Relaxed point defects in ZrW2O8 (P213)

Each is one defect in a periodic cell, named by the atoms that it adds and removes. Nearby atoms may have rearranged, and its site needn't be the most stable one. Unless it was free, the lattice is the bulk crystal's, which may come from another functional.

One interstitial H atom (HO64W16Zr8, charge +1), loosely relaxed in HSE06:
89
Lattice="9.2095 9.2095 0 9.2095 0 -9.2095 0 9.2095 -9.2095" pbc="T T T"
O 16.557 16.78 -18.073
O 14.161 15.6 -16.714
O 12.138 13.509 -16.634
Zr 11.529 11.553 -16.107
Zr 16.083 16.186 -16.089
O 8.792 7.444 -15.58
O 10.976 9.647 -15.612
O 15.466 18.094 -15.554
O 13.537 11.029 -15.541
W 10.075 8.375 -14.677
O 10.99 12.156 -14.154
O 15.674 15.516 -14.213
O 13.72 13.668 -13.946
O 9.093 9.357 -13.683
O 6.415 10.945 -13.499
O 15.615 10.927 -13.521
O 11.019 7.468 -13.423
W 14.692 14.654 -12.948
W 10.616 12.433 -12.427
O 18.09 12.051 -12.174
O 8.912 12.013 -12.064
O 13.404 15.637 -12.115
O 10.897 4.941 -12.037
O 15.547 13.387 -11.973
O 10.9 14.148 -12.012
O 6.802 6.831 -11.594
Zr 6.917 11.509 -11.562
Zr 11.487 6.9 -11.499
O 11.673 11.45 -11.465
Zr 16.169 11.482 -11.525
Zr 11.531 16.12 -11.525
O 2.82 8.809 -10.99
O 12.05 8.811 -11.017
O 16.926 9.538 -11.014
O 7.495 9.56 -11.001
O 5.007 11.048 -10.986
O 9.52 7.44 -10.922
O 14.304 10.899 -10.942
O 9.499 16.321 -10.727
W 7.81 7.841 -10.603
W 12.961 10.049 -10.059
W 3.742 10.097 -10.083
H 9.384 14.775 -9.828
O 7.432 2.864 -9.635
O 7.365 12.102 -9.591
O 12.029 15.481 -9.56
O 12.015 6.335 -9.52
O 9.328 4.788 -9.35
O 9.34 13.941 -9.318
O 4.748 9.123 -9.106
O 13.859 9.04 -9.013
O 7.421 7.536 -8.888
O 2.812 10.993 -8.814
O 12.022 11.016 -8.833
W 8.365 3.777 -8.371
W 8.26 12.89 -8.267
W 3.222 6.006 -7.839
W 12.438 6.016 -7.812
O 9.638 2.831 -7.489
O 4.933 6.423 -7.53
O 9.604 12.013 -7.501
O 7.449 5.013 -7.402
O 12.118 13.507 -7.414
O 7.476 14.239 -7.411
O 7.013 2.36 -7.021
O 7.051 11.692 -7.025
Zr 6.894 6.924 -6.931
O 2.203 7.019 -6.867
Zr 11.575 11.534 -6.911
O 11.459 7.004 -6.772
O 10.979 9.632 -6.458
O 8.815 7.407 -6.391
O 6.338 8.944 -6.435
O 13.498 11.036 -6.301
W 5.997 1.409 -5.994
W 6.032 10.644 -6.024
W 10.046 8.394 -5.502
O 6.399 6.396 -5.012
O 10.999 12.15 -4.974
O 4.505 4.464 -4.744
O 9.02 9.43 -4.614
O 10.919 7.545 -4.148
W 5.463 5.475 -3.755
W 1.389 3.234 -3.256
O 4.183 6.395 -2.86
O 6.39 4.23 -2.803
O 6.781 6.889 -2.36
O 2.377 2.215 -2.257
W 7.837 7.815 -1.351

One interstitial H atom (HO64W16Zr8, atomic moments summing to 0.9 μB), loosely relaxed in HSE06:
89
Lattice="9.2095 9.2095 0 9.2095 0 -9.2095 0 9.2095 -9.2095" pbc="T T T"
O 16.575 16.812 -18.096
O 14.154 15.599 -16.732
O 12.152 13.489 -16.649
Zr 11.532 11.547 -16.105
Zr 16.12 16.121 -16.125
O 8.807 7.47 -15.554
O 10.989 9.639 -15.622
O 15.487 18.092 -15.594
O 13.502 11.008 -15.497
W 10.085 8.386 -14.663
O 10.99 12.157 -14.156
O 15.641 15.548 -14.208
O 13.7 13.677 -13.945
O 9.128 9.386 -13.661
O 6.399 10.932 -13.52
O 15.6 10.922 -13.492
O 11.028 7.466 -13.414
W 14.673 14.675 -12.956
W 10.602 12.442 -12.435
O 18.083 12.066 -12.176
O 8.893 12.022 -12.117
O 13.391 15.646 -12.103
O 10.9 4.949 -12.025
O 15.548 13.417 -11.984
O 10.89 14.161 -12.039
O 6.794 6.838 -11.588
Zr 6.909 11.51 -11.581
Zr 11.488 6.907 -11.495
O 11.646 11.452 -11.466
Zr 16.157 11.518 -11.517
Zr 11.508 16.119 -11.51
O 2.802 8.819 -10.998
O 12.045 8.82 -11.034
O 7.506 9.557 -11.015
O 16.89 9.584 -11.023
O 4.994 11.024 -11.01
O 14.278 10.958 -10.952
O 9.518 7.432 -10.92
O 9.498 16.431 -10.781
W 7.809 7.845 -10.603
W 3.74 10.087 -10.089
W 12.963 10.056 -10.072
O 7.346 12.074 -9.657
H 9.326 14.639 -9.743
O 7.424 2.893 -9.63
O 12.031 15.5 -9.556
O 12.009 6.334 -9.523
O 9.336 4.779 -9.315
O 9.5 13.78 -9.322
O 13.898 9.04 -9.067
O 4.745 9.096 -9.126
O 7.42 7.547 -8.885
O 2.829 10.982 -8.802
O 12.023 10.982 -8.837
W 8.358 3.772 -8.343
W 8.226 12.819 -8.279
W 3.232 6.004 -7.837
W 12.438 6.003 -7.818
O 9.633 2.821 -7.472
O 4.942 6.439 -7.539
O 7.458 5.023 -7.381
O 9.646 11.977 -7.43
O 12.179 13.504 -7.415
O 7.561 14.313 -7.419
O 7.014 2.374 -7.038
O 6.992 11.679 -7
Zr 6.895 6.937 -6.929
Zr 11.501 11.549 -6.924
O 2.218 7.002 -6.843
O 11.444 6.966 -6.77
O 8.808 7.429 -6.392
O 6.314 8.931 -6.411
O 11.021 9.595 -6.432
O 13.504 11.021 -6.331
W 5.993 1.395 -6.025
W 6.005 10.631 -5.99
W 10.058 8.391 -5.491
O 6.403 6.402 -5.014
O 11.037 12.14 -4.932
O 4.49 4.492 -4.743
O 9.047 9.43 -4.585
O 10.933 7.521 -4.154
W 5.459 5.489 -3.756
W 1.391 3.238 -3.234
O 4.185 6.414 -2.854
O 6.38 4.242 -2.812
O 6.778 6.913 -2.383
O 2.361 2.227 -2.208
W 7.825 7.857 -1.375

One interstitial H atom (HO64W16Zr8, charge -1), loosely relaxed in HSE06:
89
Lattice="9.2095 9.2095 0 9.2095 0 -9.2095 0 9.2095 -9.2095" pbc="T T T"
O 16.606 16.727 -18.078
O 14.214 15.558 -16.74
O 12.128 13.596 -16.649
Zr 11.537 11.63 -16.099
Zr 16.131 16.109 -16.092
O 8.825 7.492 -15.618
O 10.966 9.735 -15.569
O 15.485 18.064 -15.569
O 13.499 11.063 -15.53
W 10.097 8.399 -14.694
O 15.7 15.482 -14.191
O 10.971 12.186 -14.14
O 13.666 13.71 -13.959
O 9.124 9.307 -13.621
O 11.036 7.384 -13.53
O 6.464 10.81 -13.398
O 15.486 10.829 -13.408
W 14.675 14.637 -12.939
W 10.631 12.428 -12.399
O 17.958 11.972 -12.082
O 13.445 15.666 -12.094
O 10.753 4.898 -12.027
O 8.945 11.958 -12.016
O 10.918 14.151 -12.004
O 15.41 13.326 -11.929
O 6.914 6.726 -11.58
Zr 11.569 6.855 -11.597
Zr 6.964 11.441 -11.454
O 11.705 11.441 -11.471
Zr 11.516 16.117 -11.526
Zr 15.931 11.389 -11.398
O 12.333 8.647 -11.285
O 2.833 8.809 -10.988
O 7.517 9.465 -10.985
O 16.789 9.482 -10.991
O 4.996 11.043 -10.958
O 9.625 7.436 -10.934
O 9.548 16.555 -10.89
O 14.205 10.727 -10.737
W 7.904 7.763 -10.599
W 3.71 10.116 -10.069
W 12.708 9.876 -9.906
H 10.977 9.779 -9.828
O 12.065 6.224 -9.633
O 12.089 15.449 -9.585
O 7.321 2.82 -9.536
O 7.362 11.982 -9.519
O 9.214 4.753 -9.38
O 9.3 13.878 -9.414
O 4.691 9.134 -9.071
O 7.5 7.475 -8.882
O 2.791 11.024 -8.793
O 13.165 8.699 -8.743
O 12.303 11.256 -8.69
W 8.302 3.755 -8.336
W 8.379 12.925 -8.336
W 12.477 6.081 -7.897
W 3.244 6.076 -7.842
O 9.619 2.851 -7.476
O 4.963 6.452 -7.515
O 9.671 11.994 -7.496
O 7.435 5.014 -7.358
O 7.56 14.228 -7.371
O 2.861 4.441 -7.247
O 2.25 7.201 -6.975
O 6.979 2.369 -6.906
Zr 6.932 6.953 -6.911
O 11.458 7.061 -6.888
Zr 11.609 11.598 -6.876
O 7.046 11.63 -6.843
O 8.842 7.454 -6.388
O 6.284 8.903 -6.403
O 10.986 9.674 -6.442
O 13.483 10.95 -6.111
W 5.997 1.353 -5.896
W 5.975 10.605 -5.941
W 10.116 8.401 -5.501
O 6.534 6.386 -4.986
O 4.859 4.269 -4.92
O 10.905 12.127 -4.899
O 9.122 9.371 -4.507
O 11.06 7.499 -4.224
W 5.601 5.343 -3.818
W 1.246 3.181 -3.189
O 4.181 6.118 -3.034
O 6.505 4.153 -2.783
O 6.793 6.79 -2.356
O 2.297 2.202 -2.19
W 7.835 7.772 -1.372

Nb in place of one Zr atom (NbO64W16Zr7, charge -1, atomic moments summing to 1.8 μB), loosely relaxed in r2SCAN:
88
Lattice="9.2095 9.2095 0 9.2095 0 -9.2095 0 9.2095 -9.2095" pbc="T T T"
O 16.613 16.715 -18.102
O 14.144 15.591 -16.708
O 12.111 13.48 -16.633
Nb 11.534 11.544 -16.097
Zr 16.097 16.129 -16.134
O 8.788 7.429 -15.578
O 10.935 9.638 -15.602
O 15.487 18.087 -15.608
O 13.453 10.981 -15.488
W 10.045 8.39 -14.655
O 10.993 12.126 -14.171
O 15.634 15.555 -14.215
O 13.669 13.671 -13.946
O 9.041 9.361 -13.648
O 6.368 10.898 -13.485
O 15.585 10.909 -13.475
O 11.033 7.493 -13.4
W 14.667 14.665 -12.962
W 10.603 12.428 -12.452
O 10.904 4.937 -12.053
O 8.87 12.036 -12.148
O 18.097 12.024 -12.138
O 13.418 15.633 -12.062
O 15.568 13.417 -11.998
O 10.901 14.156 -12.047
O 6.824 6.826 -11.604
Zr 11.502 6.894 -11.505
O 11.604 11.407 -11.452
Zr 6.929 11.495 -11.534
Zr 16.139 11.498 -11.529
Zr 11.502 16.106 -11.497
O 2.852 8.798 -10.996
O 12.088 8.803 -11.019
O 7.534 9.547 -10.996
O 16.727 9.53 -11.012
O 9.552 7.426 -10.895
O 5.024 11.014 -10.934
O 14.223 11.038 -10.941
O 9.534 16.614 -10.906
W 7.832 7.826 -10.598
W 12.961 10.074 -10.06
W 3.766 10.051 -10.025
O 7.429 2.851 -9.634
O 12.044 6.275 -9.565
O 7.398 12.073 -9.621
O 12.016 15.492 -9.541
O 9.367 4.768 -9.382
O 9.355 13.937 -9.318
O 13.95 9.094 -9.051
O 4.751 9.042 -9.039
O 7.427 7.532 -8.879
O 2.807 10.935 -8.768
O 11.981 10.972 -8.818
W 8.389 3.769 -8.373
W 8.347 12.945 -8.339
W 3.205 5.993 -7.819
W 12.416 5.981 -7.827
O 9.632 2.809 -7.486
O 4.929 6.371 -7.523
O 7.483 5.026 -7.402
O 9.6 11.976 -7.443
O 12.096 13.486 -7.407
O 7.469 14.213 -7.379
O 7.004 2.393 -6.998
O 6.969 11.588 -7.017
Zr 6.89 6.927 -6.928
Zr 11.524 11.525 -6.895
O 2.207 7.006 -6.816
O 11.401 6.993 -6.827
O 6.266 8.856 -6.383
O 10.967 9.608 -6.437
O 8.799 7.403 -6.335
O 13.484 11.01 -6.323
W 5.991 1.39 -6.002
W 5.961 10.591 -5.99
W 10.076 8.356 -5.464
O 6.42 6.325 -5.018
O 11.022 12.093 -4.927
O 4.455 4.443 -4.753
O 9.098 9.36 -4.466
O 11.044 7.477 -4.202
W 5.45 5.441 -3.767
W 1.401 3.209 -3.212
O 4.203 6.417 -2.88
O 6.342 4.196 -2.791
O 6.812 6.811 -2.409
O 2.4 2.22 -2.184
W 7.816 7.812 -1.398

Nb in place of one Zr atom (NbO64W16Zr7, charge -3, atomic moments summing to 3.5 μB), loosely relaxed in r2SCAN:
88
Lattice="9.2095 9.2095 0 9.2095 0 -9.2095 0 9.2095 -9.2095" pbc="T T T"
O 16.606 16.7 -18.115
O 14.125 15.606 -16.697
O 12.126 13.478 -16.64
Nb 11.538 11.546 -16.082
Zr 16.088 16.137 -16.148
O 8.778 7.426 -15.589
O 10.89 9.643 -15.592
O 15.475 18.079 -15.588
O 13.45 10.971 -15.474
W 10.028 8.382 -14.648
O 10.979 12.147 -14.157
O 15.636 15.538 -14.221
O 13.656 13.666 -13.914
O 9.009 9.323 -13.617
O 6.36 10.912 -13.483
O 15.597 10.915 -13.475
O 11.039 7.483 -13.409
W 14.674 14.668 -12.953
W 10.606 12.43 -12.439
O 10.919 4.944 -12.069
O 8.87 12.032 -12.138
O 18.115 12.023 -12.132
O 13.439 15.665 -12.055
O 15.587 13.424 -11.989
O 10.92 14.163 -12.035
O 6.845 6.825 -11.615
Zr 11.516 6.898 -11.512
Zr 6.927 11.493 -11.536
Zr 16.148 11.494 -11.537
Zr 11.509 16.108 -11.508
O 11.622 11.4 -11.445
O 2.826 8.804 -11.008
O 12.101 8.804 -11.029
O 7.543 9.549 -10.974
O 16.729 9.537 -11.003
O 9.572 7.438 -10.885
O 5.041 11.021 -10.906
O 14.231 11.054 -10.937
O 9.547 16.613 -10.908
W 7.847 7.827 -10.599
W 12.958 10.091 -10.07
W 3.764 10.041 -10.028
O 7.432 2.855 -9.64
O 12.055 6.257 -9.589
O 7.408 12.092 -9.631
O 12.027 15.493 -9.549
O 9.375 4.78 -9.369
O 9.379 13.951 -9.277
O 4.743 9 -9.056
O 13.94 9.111 -9.045
O 7.437 7.525 -8.88
O 2.817 10.928 -8.784
O 11.973 10.981 -8.828
W 8.388 3.769 -8.371
W 8.343 12.947 -8.329
W 3.193 6 -7.822
W 12.406 5.979 -7.838
O 9.625 2.811 -7.484
O 4.918 6.361 -7.511
O 7.472 5.023 -7.396
O 9.587 11.954 -7.434
O 12.08 13.493 -7.411
O 7.448 14.209 -7.371
O 7.001 2.389 -7.01
O 6.957 11.59 -7.038
Zr 6.885 6.925 -6.935
O 11.355 6.99 -6.86
Zr 11.514 11.526 -6.903
O 2.191 7.018 -6.826
O 6.253 8.839 -6.367
O 10.968 9.599 -6.45
O 8.783 7.406 -6.323
O 13.467 11.011 -6.318
W 5.98 1.392 -6.005
W 5.962 10.587 -5.995
W 10.086 8.346 -5.472
O 6.422 6.3 -5.03
O 11.014 12.094 -4.935
O 4.436 4.434 -4.724
O 9.129 9.357 -4.453
O 11.068 7.459 -4.227
W 5.454 5.442 -3.762
W 1.416 3.212 -3.218
O 4.213 6.443 -2.889
O 6.347 4.207 -2.78
O 6.811 6.818 -2.435
O 2.431 2.22 -2.207
W 7.822 7.808 -1.411

Nb in place of one Zr atom (NbO64W16Zr7, charge -2, atomic moments summing to 2.7 μB), loosely relaxed in r2SCAN:
88
Lattice="9.2095 9.2095 0 9.2095 0 -9.2095 0 9.2095 -9.2095" pbc="T T T"
O 16.61 16.712 -18.106
O 14.145 15.602 -16.698
O 12.133 13.484 -16.634
Nb 11.542 11.547 -16.084
Zr 16.096 16.133 -16.134
O 8.778 7.435 -15.586
O 10.906 9.64 -15.604
O 15.48 18.087 -15.605
O 13.459 10.977 -15.477
W 10.039 8.39 -14.651
O 10.98 12.14 -14.153
O 15.642 15.554 -14.212
O 13.671 13.674 -13.935
O 9.022 9.346 -13.634
O 6.359 10.906 -13.487
O 15.594 10.916 -13.471
O 11.04 7.493 -13.4
W 14.672 14.669 -12.956
W 10.596 12.427 -12.439
O 10.912 4.938 -12.065
O 8.858 12.028 -12.142
O 18.104 12.022 -12.14
O 13.43 15.646 -12.058
O 15.577 13.426 -11.989
O 10.912 14.161 -12.034
O 6.832 6.83 -11.605
Zr 11.505 6.892 -11.509
Zr 6.922 11.493 -11.53
Zr 16.145 11.499 -11.533
Zr 11.503 16.103 -11.5
O 11.61 11.403 -11.44
O 2.829 8.792 -10.995
O 12.094 8.802 -11.021
O 7.54 9.55 -10.985
O 16.732 9.53 -11.013
O 9.559 7.434 -10.891
O 5.037 11.019 -10.919
O 14.226 11.045 -10.943
O 9.53 16.608 -10.91
W 7.839 7.829 -10.595
W 12.955 10.086 -10.071
W 3.763 10.042 -10.026
O 7.428 2.844 -9.637
O 12.052 6.265 -9.58
O 7.4 12.081 -9.62
O 12.018 15.489 -9.543
O 9.367 4.776 -9.389
O 9.358 13.935 -9.301
O 4.754 9.016 -9.052
O 13.947 9.109 -9.057
O 7.437 7.531 -8.877
O 2.818 10.936 -8.784
O 11.974 10.974 -8.82
W 8.391 3.772 -8.377
W 8.341 12.941 -8.329
W 3.2 5.995 -7.819
W 12.419 5.982 -7.833
O 9.629 2.818 -7.486
O 4.925 6.362 -7.517
O 7.478 5.026 -7.398
O 9.593 11.968 -7.435
O 12.087 13.485 -7.412
O 7.464 14.214 -7.374
O 6.997 2.392 -7.006
O 6.968 11.594 -7.026
Zr 6.886 6.924 -6.93
Zr 11.521 11.527 -6.899
O 2.198 7.006 -6.817
O 11.384 6.995 -6.844
O 6.261 8.842 -6.371
O 10.968 9.606 -6.445
O 8.795 7.401 -6.332
O 13.478 11.009 -6.325
W 5.986 1.393 -6.003
W 5.967 10.588 -5.992
W 10.082 8.349 -5.472
O 6.421 6.315 -5.017
O 11.019 12.091 -4.937
O 4.449 4.435 -4.75
O 9.11 9.355 -4.467
O 11.054 7.471 -4.212
W 5.448 5.437 -3.768
W 1.407 3.208 -3.219
O 4.209 6.426 -2.888
O 6.338 4.201 -2.782
O 6.811 6.811 -2.416
O 2.416 2.214 -2.207
W 7.815 7.81 -1.402

Nb in place of one Zr atom (NbO128W32Zr15, charge +1), relaxed in r2SCAN:
176
Lattice="9.2095 -9.2095 -9.2095 9.2095 9.2095 -9.2095 9.2095 -9.2095 9.2095" pbc="T T T"
O 18.012 -1.806 -15.527
W 15.228 1.391 -15.214
O 15.618 -2.872 -14.224
O 15.608 1.681 -13.491
W 14.655 -3.763 -12.963
O 13.398 -2.802 -12.068
O 15.545 -5.02 -11.996
O 20.117 -4.273 -12.028
O 16.019 -2.395 -11.608
Zr 11.492 -2.319 -11.489
Zr 20.705 -2.324 -11.477
O 11.59 -6.996 -11.354
O 20.818 -6.998 -11.418
O 11.601 2.2 -11.418
O 12.075 -0.421 -11
O 16.739 0.326 -11.015
O 14.233 1.801 -10.953
O 14.214 -7.416 -10.947
O 23.435 -7.399 -10.942
O 18.744 -1.8 -10.909
W 17.026 -1.394 -10.603
W 12.942 -8.339 -10.059
W 12.976 0.844 -10.052
O 16.604 -6.354 -9.615
O 12.023 -2.97 -9.521
O 21.231 -2.911 -9.532
O 12.022 6.308 -9.537
O 18.566 -4.467 -9.359
O 9.407 -4.512 -9.297
O 13.967 -0.146 -9.058
O 13.91 -9.299 -9.017
O 16.621 -1.697 -8.882
O 21.208 -7.479 -8.801
O 12.021 1.753 -8.8
O 11.964 -7.444 -8.742
W 17.574 -5.455 -8.365
W 8.362 -5.479 -8.338
W 12.414 -3.285 -7.806
O 18.819 -6.427 -7.464
O 14.126 -2.871 -7.508
O 9.62 2.787 -7.482
O 9.677 -6.459 -7.444
O 12.092 -5.025 -7.381
O 21.328 -4.935 -7.417
O 7.475 -4.206 -7.416
O 16.682 -4.203 -7.395
O 12.093 4.307 -7.4
O 7.479 5.014 -7.397
O 7.068 -6.829 -6.994
O 16.16 -6.818 -6.998
O 7.001 2.401 -6.995
Zr 16.1 -11.49 -6.926
Nb 11.499 -6.922 -6.921
Zr 20.741 -6.893 -6.892
Zr 16.099 -2.29 -6.924
Zr 11.528 2.32 -6.893
O 11.423 -11.355 -6.823
O 20.621 -11.42 -6.812
O 11.421 -2.262 -6.816
O 10.977 -8.743 -6.451
O 15.447 -9.523 -6.396
O 24.724 -9.541 -6.394
O 20.171 -8.799 -6.398
O 8.804 -1.814 -6.353
O 15.5 -0.333 -6.408
O 10.958 0.398 -6.427
O 17.999 -10.999 -6.345
O 13.397 -7.379 -6.328
O 22.728 -7.399 -6.329
O 18.007 -1.812 -6.348
O 13.488 1.8 -6.304
W 15.135 -7.807 -6.005
W 5.994 1.396 -5.994
W 15.205 1.388 -6.005
W 10.079 -10.058 -5.475
W 10.054 -0.844 -5.455
W 19.261 -0.845 -5.454
W 19.263 -10.05 -5.443
O 15.617 -12.069 -5.02
O 11.04 -6.327 -5.024
O 6.422 -2.876 -5.021
O 15.627 -2.86 -5.011
O 20.219 -6.304 -4.933
O 11.003 2.906 -4.935
O 22.879 -4.755 -4.752
O 13.67 -4.746 -4.751
O 13.663 4.462 -4.755
O 18.271 -9.057 -4.454
O 9.116 -9.018 -4.508
O 18.265 0.145 -4.464
O 9.06 0.152 -4.471
O 15.549 -7.51 -4.293
O 6.39 1.697 -4.272
O 15.605 1.69 -4.282
O 11 -10.947 -4.203
O 20.22 -10.95 -4.185
O 11.022 -1.736 -4.201
W 14.655 -12.964 -3.763
W 5.455 -3.763 -3.762
W 14.663 -3.755 -3.756
W 10.612 -6.006 -3.285
W 19.811 -15.214 -3.193
W 19.807 -6.006 -3.216
W 10.606 3.215 -3.217
O 8.895 -6.395 -2.974
O 13.397 -11.998 -2.875
O 18.086 -6.406 -2.922
O 10.912 -4.295 -2.868
O 4.195 -2.802 -2.868
O 13.406 -2.795 -2.86
O 8.884 2.813 -2.914
O 15.551 -14.223 -2.802
O 20.101 -13.491 -2.811
O 6.352 -5.02 -2.803
O 15.559 -5.013 -2.797
O 20.109 -4.283 -2.814
O 16.015 -11.604 -2.397
O 6.81 -2.399 -2.395
O 16.03 -2.386 -2.381
O 11.598 -7.003 -2.261
Zr 6.929 -6.926 -2.319
Zr 16.129 -6.925 -2.321
Zr 11.495 -2.321 -2.289
Zr 20.702 -2.338 -2.298
Zr 6.94 2.286 -2.323
Zr 16.12 2.283 -2.337
O 12.068 -9.617 -1.814
O 16.722 -8.882 -1.799
O 2.894 -0.408 -1.807
O 12.074 -0.415 -1.813
O 7.512 0.326 -1.799
O 16.734 0.342 -1.774
O 18.742 -11.017 -1.684
O 14.216 -7.397 -1.738
O 9.536 -1.799 -1.7
O 18.76 -1.775 -1.688
W 17.022 -10.602 -1.393
W 7.816 -1.393 -1.395
W 17.038 -1.381 -1.379
W 12.964 -8.365 -0.845
W 12.966 0.841 -0.846
O 16.614 -15.526 -0.407
O 7.419 -6.345 -0.42
O 16.607 -6.348 -0.414
O 12.011 -2.918 -0.331
O 18.561 -4.461 -0.154
O 9.357 -4.449 -0.146
O 13.958 -0.152 0.144
O 13.951 -9.357 0.151
O 16.62 -10.907 0.326
O 7.405 -1.681 0.326
O 16.646 -1.686 0.343
O 11.993 -7.462 0.397
W 17.573 -5.454 0.841
W 8.367 -5.443 0.845
W 12.426 -12.426 1.398
W 3.204 -3.192 1.394
W 12.414 -3.215 1.39
O 14.148 -12.029 1.698
O 9.621 -6.399 1.749
O 4.927 -2.81 1.684
O 14.137 -2.814 1.691
O 12.118 -4.933 1.799
O 7.467 -4.187 1.804
O 7.002 -6.816 2.203
Zr 16.097 -11.48 2.287
Zr 11.527 -6.892 2.32
Zr 16.082 -2.3 2.284
O 11.424 -11.421 2.406
O 15.508 -9.535 2.813
O 10.94 -8.8 2.787
O 13.485 -7.416 2.905
O 11.019 -6.328 4.306
O 13.662 -4.755 4.465
O 11.02 -10.939 5.018
O 8.879 -6.394 6.304

Nb in place of one Zr atom (NbO128W32Zr15, atomic moments summing to 0.9 μB), loosely relaxed in r2SCAN:
176
Lattice="9.2095 -9.2095 -9.2095 9.2095 9.2095 -9.2095 9.2095 -9.2095 9.2095" pbc="T T T"
O 18.008 -1.793 -15.543
W 15.215 1.391 -15.208
O 15.625 -2.871 -14.223
O 15.601 1.688 -13.486
W 14.657 -3.763 -12.969
O 13.403 -2.797 -12.078
O 15.55 -5.018 -12.004
O 20.107 -4.278 -12.027
O 16.018 -2.397 -11.604
Zr 11.496 -2.323 -11.485
Zr 20.699 -2.321 -11.495
Zr 11.495 6.893 -11.495
O 11.599 -6.996 -11.384
O 11.601 2.209 -11.419
O 12.077 -0.412 -11.015
O 16.729 0.327 -11.002
O 14.229 1.808 -10.95
O 14.223 -7.411 -10.941
O 23.431 -7.401 -10.943
O 18.742 -1.796 -10.902
W 17.023 -1.394 -10.597
W 12.973 0.846 -10.056
W 12.962 -8.354 -10.034
O 16.605 -6.352 -9.62
O 12.032 -2.946 -9.542
O 21.225 -2.913 -9.538
O 12.019 6.302 -9.535
O 18.561 -4.47 -9.353
O 9.396 -4.478 -9.336
O 13.963 -0.147 -9.062
O 13.943 -9.34 -9.026
O 16.621 -1.698 -8.878
O 12.002 -7.454 -8.766
O 21.209 -7.478 -8.802
O 12.01 1.745 -8.802
W 8.385 -5.458 -8.354
W 17.568 -5.461 -8.36
W 12.413 -3.259 -7.816
W 21.629 -3.217 -7.819
O 9.65 -6.424 -7.455
O 18.821 -6.429 -7.465
O 14.135 -2.858 -7.509
O 9.617 2.789 -7.479
O 12.092 -4.981 -7.42
O 21.325 -4.937 -7.421
O 7.476 -4.198 -7.41
O 16.68 -4.206 -7.391
O 12.101 4.292 -7.405
O 7.476 5.011 -7.399
O 7.035 -6.821 -6.992
O 16.174 -6.827 -7.012
O 7 2.392 -6.999
Zr 16.095 -11.487 -6.921
Nb 11.516 -6.904 -6.904
Zr 20.738 -6.895 -6.891
Zr 16.087 -2.296 -6.925
Zr 11.527 2.319 -6.894
O 11.423 -11.384 -6.815
O 20.63 -11.421 -6.812
O 11.406 -2.244 -6.822
O 20.627 -2.212 -6.811
O 15.47 -9.545 -6.387
O 24.717 -9.54 -6.395
O 10.961 -8.765 -6.414
O 20.162 -8.803 -6.409
O 15.5 -0.334 -6.397
O 10.953 0.402 -6.427
O 18.007 -11.015 -6.342
O 13.438 -7.421 -6.323
O 22.709 -7.406 -6.316
O 8.798 -1.814 -6.349
O 18.002 -1.815 -6.345
O 13.484 1.794 -6.299
W 15.159 -7.819 -6.004
W 15.203 1.387 -5.994
W 10.061 -10.033 -5.453
W 10.057 -0.85 -5.459
W 19.257 -0.849 -5.454
W 19.264 -10.056 -5.445
O 15.622 -12.08 -5.014
O 11 -6.324 -4.982
O 6.414 -2.871 -5.017
O 15.625 -2.867 -5.011
O 20.212 -6.299 -4.935
O 10.997 2.907 -4.937
O 13.663 -4.752 -4.752
O 22.873 -4.752 -4.753
O 13.661 4.456 -4.75
O 18.27 -9.062 -4.456
O 9.077 -9.027 -4.471
O 9.064 0.144 -4.47
O 18.264 0.144 -4.462
O 15.562 -7.515 -4.281
O 6.389 1.687 -4.276
O 15.603 1.691 -4.273
O 20.226 -10.95 -4.189
O 11.007 -10.94 -4.194
O 11.025 -1.738 -4.203
W 14.656 -12.97 -3.76
W 5.448 -3.761 -3.76
W 14.657 -3.761 -3.76
W 10.602 -6.006 -3.259
W 19.811 -15.21 -3.203
W 19.807 -5.995 -3.216
W 10.597 3.211 -3.217
O 13.399 -12.006 -2.868
O 8.878 -6.391 -2.946
O 18.085 -6.397 -2.919
O 10.906 -4.284 -2.855
O 4.194 -2.795 -2.867
O 13.405 -2.795 -2.864
O 8.877 2.809 -2.915
O 15.55 -14.224 -2.794
O 20.108 -13.488 -2.816
O 6.342 -5.016 -2.796
O 15.553 -5.013 -2.794
O 20.111 -4.274 -2.815
O 16.016 -11.604 -2.395
O 6.81 -2.397 -2.394
O 16.022 -2.394 -2.39
Zr 6.933 -6.923 -2.322
Zr 16.124 -6.927 -2.331
Zr 11.492 -2.332 -2.293
Zr 6.922 2.281 -2.32
O 11.595 -7.015 -2.246
O 11.601 2.206 -2.21
O 12.069 -9.621 -1.811
O 16.722 -8.88 -1.796
O 2.876 -0.41 -1.794
O 12.074 -0.418 -1.815
O 7.517 0.325 -1.794
O 16.726 0.331 -1.786
O 18.744 -11.006 -1.691
O 14.214 -7.394 -1.737
O 9.537 -1.799 -1.699
O 18.749 -1.788 -1.693
W 17.024 -10.599 -1.393
W 7.819 -1.395 -1.392
W 17.029 -1.389 -1.388
W 12.959 -8.362 -0.849
W 12.964 0.838 -0.849
O 16.625 -15.545 -0.41
O 7.404 -6.344 -0.411
O 16.604 -6.347 -0.416
O 12.019 -2.918 -0.331
O 18.561 -4.462 -0.154
O 9.354 -4.455 -0.146
O 13.949 -9.353 0.146
O 13.957 -0.154 0.144
O 16.624 -10.902 0.326
O 7.415 -1.69 0.329
O 16.632 -1.692 0.333
O 11.991 -7.464 0.401
W 17.57 -5.456 0.839
W 8.362 -5.447 0.847
W 3.208 -3.202 1.395
W 12.424 -3.216 1.39
O 14.141 -12.029 1.691
O 9.617 -6.41 1.744
O 4.93 -2.817 1.691
O 14.144 -2.816 1.693
O 12.12 -4.936 1.793
O 7.468 -4.191 1.81
O 7 -6.818 2.212
Zr 16.098 -11.499 2.282
Zr 11.525 -6.892 2.32
Zr 16.103 -2.288 2.288
O 15.504 -9.543 2.81
O 10.94 -8.803 2.79
O 13.482 -7.422 2.906
W 15.202 -7.823 3.212
O 11.013 -6.317 4.291
O 13.665 -4.757 4.458
O 11.017 -10.942 5.015
O 8.881 -6.397 6.299
Zr 6.922 -6.923 6.895
